Relaxed point defects in Sr3SnS (Pnma)

Each is one defect in a periodic cell, named by the atoms that it adds and removes. Nearby atoms may have rearranged, and its site needn't be the most stable one. Unless it was free, the lattice is the bulk crystal's, which may come from another functional.

One interstitial H atom (HS12Sn12Sr36, charge +1), relaxed in r2SCAN+rVV10:
61
Lattice="-8.25 0 7.6616 0 -11.1002 7.6616 8.25 11.1002 7.6616" pbc="T T T"
Sr -1.596 -0.624 2.39
Sn 0.603 -2.774 3.639
S -4.128 -0.005 3.836
Sr 1.569 0.613 5.236
Sr 1.624 4.88 5.304
Sr -2.542 0.611 6.229
Sr -0.287 -2.778 6.827
Sn 3.495 2.772 7.499
S 0.008 -5.553 7.657
S 0.004 -0.001 7.658
Sn 4.728 8.319 7.839
Sn -3.469 -2.775 7.872
Sr 0.287 -8.337 8.469
Sr 0.278 2.781 8.47
Sr 2.576 -5.035 9.033
Sr 2.578 -0.517 9.029
Sr -5.708 -4.935 9.088
Sr -5.706 -0.617 9.089
Sr 2.528 6.163 9.106
Sr -1.595 -4.968 10.039
Sr -1.588 -0.6 10.046
Sr -1.594 6.158 10.056
Sr 6.654 6.165 10.055
Sr -3.833 -8.331 10.675
Sr -3.824 2.768 10.691
Sr 4.425 2.783 10.689
Sn 0.719 -2.788 11.283
Sn 0.603 8.321 11.312
S -4.115 -5.546 11.495
S 4.106 -5.535 11.49
S -4.111 -0.012 11.499
S 4.103 -0.013 11.486
S 4.121 5.561 11.496
Sn -0.62 -8.297 11.668
H -1.106 -2.77 11.691
Sn -0.617 2.755 11.667
Sr -4.473 -2.777 12.305
Sr 3.874 -2.771 12.35
Sr 3.822 8.328 12.338
Sr -6.67 -6.172 12.904
Sr 1.58 4.944 12.923
Sr 1.626 0.686 12.966
Sr -2.548 -6.194 13.89
Sr -2.548 0.647 13.901
Sr 5.711 0.619 13.892
Sr -2.541 4.936 13.895
Sr 5.719 4.938 13.88
Sr -0.321 8.323 14.507
Sr -0.302 -2.77 14.552
Sn -4.746 -8.329 15.165
Sn 3.515 2.792 15.15
S -0.007 -5.54 15.308
S -0.002 0.001 15.309
S -0.004 5.551 15.322
S -0.002 11.092 15.322
Sn -3.525 -2.775 15.495
Sr 0.309 2.782 16.149
Sr 2.536 -0.616 16.762
Sr -1.581 -0.6 17.729
Sn -0.622 2.766 19.331
Sr 1.581 0.617 20.587

One interstitial H atom (HS12Sn12Sr36, atomic moments summing to 0.4 μB), loosely relaxed in r2SCAN+rVV10:
61
Lattice="-8.25 0 7.6616 0 -11.1002 7.6616 8.25 11.1002 7.6616" pbc="T T T"
Sr -1.596 -0.57 2.463
Sn 0.628 -2.786 3.595
S -4.119 0.013 3.907
Sr 1.635 0.683 5.237
Sr -2.544 0.674 6.423
Sr -0.334 -2.775 6.766
S -0.04 -5.527 7.64
S 0.151 -0.097 7.583
Sn 3.493 2.762 7.563
S -0.033 -11.085 7.688
S -0.009 5.492 7.689
Sn -3.515 -2.74 7.845
Sn 4.689 8.33 7.833
Sr 0.206 -8.301 8.491
Sr 0.221 2.672 8.554
H -2.135 1.518 8.738
Sr -5.714 -4.924 9.074
Sr 2.515 -4.927 9.078
Sr 2.592 -0.65 9.073
Sr -5.763 -0.65 9.114
Sr 2.53 6.118 9.105
Sr -1.591 -4.909 10.049
Sr -1.533 -0.59 9.992
Sr 6.626 6.182 10.036
Sr -1.558 6.218 10.085
Sr -3.594 2.715 10.339
Sr 4.37 2.763 10.738
Sr -3.861 -8.306 10.794
Sn 0.631 -2.797 11.335
S -4.104 0.061 11.441
S -4.114 5.453 11.429
Sn 0.609 8.354 11.354
S -4.133 -5.49 11.465
S 4.138 -0.032 11.507
S 4.12 5.561 11.507
Sn -0.649 -8.312 11.697
Sn -0.552 2.816 11.798
Sr 3.84 -2.831 12.278
Sr -4.394 -2.719 12.274
Sr 3.819 8.347 12.322
Sr -6.729 -6.027 12.845
Sr 1.608 -6.195 12.929
Sr 1.599 0.571 12.937
Sr 1.602 4.996 12.968
Sr -2.541 -6.035 13.854
Sr -2.515 0.646 13.856
Sr 5.671 0.57 13.931
Sr -2.546 4.884 13.857
Sr 5.679 4.949 13.904
Sr -0.248 -2.796 14.538
Sr -0.351 8.337 14.545
Sn -4.956 -8.186 14.903
Sn 3.536 2.783 15.216
S 0.011 -0.009 15.333
S -0.024 5.568 15.331
Sn -3.474 -2.809 15.481
Sr 0.307 2.784 16.077
Sr 2.544 -0.589 16.801
Sr -1.589 -0.62 17.71
Sn -0.623 2.785 19.318
Sr 1.552 0.573 20.592

One interstitial H atom (HS24Sn24Sr72, charge -1), relaxed in r2SCAN+rVV10:
121
Lattice="8.25 -11.1002 -7.6616 -8.25 -11.1002 -7.6616 0 11.1002 -15.3232" pbc="T T T"
S -4.099 -5.554 -26.801
Sn -0.636 -8.363 -26.643
Sr 1.638 -10.463 -25.392
Sr 1.64 -6.253 -25.423
Sr -2.509 -10.493 -24.421
Sr -2.504 -6.211 -24.423
Sr -0.295 -2.831 -23.889
Sr -0.286 -13.88 -23.798
Sn 3.531 -8.352 -23.084
S 0.155 -0.149 -23.053
S 0.029 -11.109 -22.99
S 0.037 -5.582 -23.01
Sn 4.771 -2.824 -22.853
Sn -3.486 -2.799 -22.779
Sr 0.332 -8.342 -22.149
H -2.062 1.438 -21.83
Sr 2.567 -11.71 -21.556
Sr 2.568 -4.97 -21.563
Sr 2.592 -0.674 -21.569
Sr -5.699 -4.953 -21.534
Sr -5.724 -0.647 -21.544
Sr -1.577 -11.718 -20.59
Sr -1.562 -4.953 -20.603
Sr -1.522 -0.617 -20.647
Sr 6.682 -0.621 -20.582
Sr -3.558 2.68 -20.334
Sr 4.408 2.754 -19.955
Sr -3.808 -8.339 -19.949
Sr 4.458 -8.342 -19.916
Sn 0.618 -13.877 -19.318
Sn -7.605 -2.783 -19.325
Sn 0.652 -2.821 -19.31
S -4.093 0.03 -19.197
S -4.09 5.43 -19.222
S -4.11 -11.116 -19.14
S -4.103 -5.559 -19.148
S 4.149 -5.557 -19.144
S 4.148 -0.032 -19.147
Sn -0.616 -8.341 -18.963
Sn -0.527 2.814 -18.855
Sr -4.382 -2.761 -18.376
Sr 3.831 -2.795 -18.312
Sr 1.524 -17.233 -17.774
Sr 1.59 -10.499 -17.712
Sr -6.639 -6.171 -17.714
Sr 1.596 -6.17 -17.726
Sr 1.616 0.591 -17.711
Sr 1.647 4.957 -17.666
Sr -2.521 -6.17 -16.752
Sr -2.509 0.647 -16.798
Sr -2.515 4.878 -16.786
Sr -2.539 -10.495 -16.73
Sr 5.731 -6.182 -16.75
Sr -0.294 8.315 -16.15
Sr -0.341 -13.878 -16.116
Sr -0.301 -2.787 -16.141
Sn -4.717 -8.321 -15.451
Sn 3.514 -8.344 -15.521
Sn 3.542 2.754 -15.473
S -0.052 -16.646 -15.34
S -0.001 -11.109 -15.304
S -8.237 -5.555 -15.321
S 0.013 -5.56 -15.317
S 0.014 -0.02 -15.322
S 0.017 5.554 -15.305
S 0.003 11.088 -15.326
Sn -3.497 -2.777 -15.171
Sn -3.54 -13.879 -15.137
Sn 4.764 -2.787 -15.126
Sr 0.264 -19.42 -14.532
Sr 0.315 -8.335 -14.5
Sr 0.315 2.766 -14.541
Sr 2.555 -16.106 -13.957
Sr 2.55 -11.762 -13.902
Sr -5.692 -4.938 -13.904
Sr 2.537 -4.942 -13.877
Sr 2.548 -0.624 -13.879
Sr -5.686 -11.705 -13.825
Sr -1.59 -16.042 -12.929
Sr -1.561 -11.692 -12.855
Sr 6.658 -4.951 -12.924
Sr -1.581 -4.943 -12.924
Sr -1.578 -0.619 -12.929
Sr -1.575 6.162 -12.929
Sr 4.413 -8.353 -12.32
Sr -3.821 -8.327 -12.212
Sn 0.662 -13.925 -11.739
Sn 0.619 -2.78 -11.647
S 4.138 -11.143 -11.506
S 4.116 -5.572 -11.489
S -4.125 -5.522 -11.51
S -4.11 -0.02 -11.475
S -4.079 -11.101 -11.4
Sn -0.606 -8.336 -11.309
Sn 7.594 -8.347 -11.348
Sn -0.581 2.756 -11.314
Sr 3.847 -13.951 -10.74
Sr -4.433 -2.777 -10.651
Sr 3.822 -2.794 -10.673
Sr -4.406 -13.869 -10.642
Sr 1.614 -10.507 -10.081
Sr -6.645 -10.431 -10.039
Sr 1.592 -6.217 -10.018
Sr 1.611 0.591 -10.033
Sr 5.708 -10.517 -9.101
Sr 5.684 -6.195 -9.09
Sr -2.542 -6.116 -9.109
Sr -2.511 0.577 -9.076
Sr -2.543 -10.397 -8.849
Sr -0.244 -2.811 -8.429
Sn -4.907 -8.167 -8.038
Sn 3.493 -8.363 -7.821
S -0.007 -5.623 -7.626
S 0.033 -0.018 -7.641
Sn -3.459 -2.787 -7.472
Sr 0.19 -8.462 -6.787
Sr 0.322 2.766 -6.848
Sr 2.532 -4.99 -6.202
Sr -1.562 -0.616 -5.25
Sr -1.544 -4.925 -5.233
Sn 0.655 -2.772 -4.004
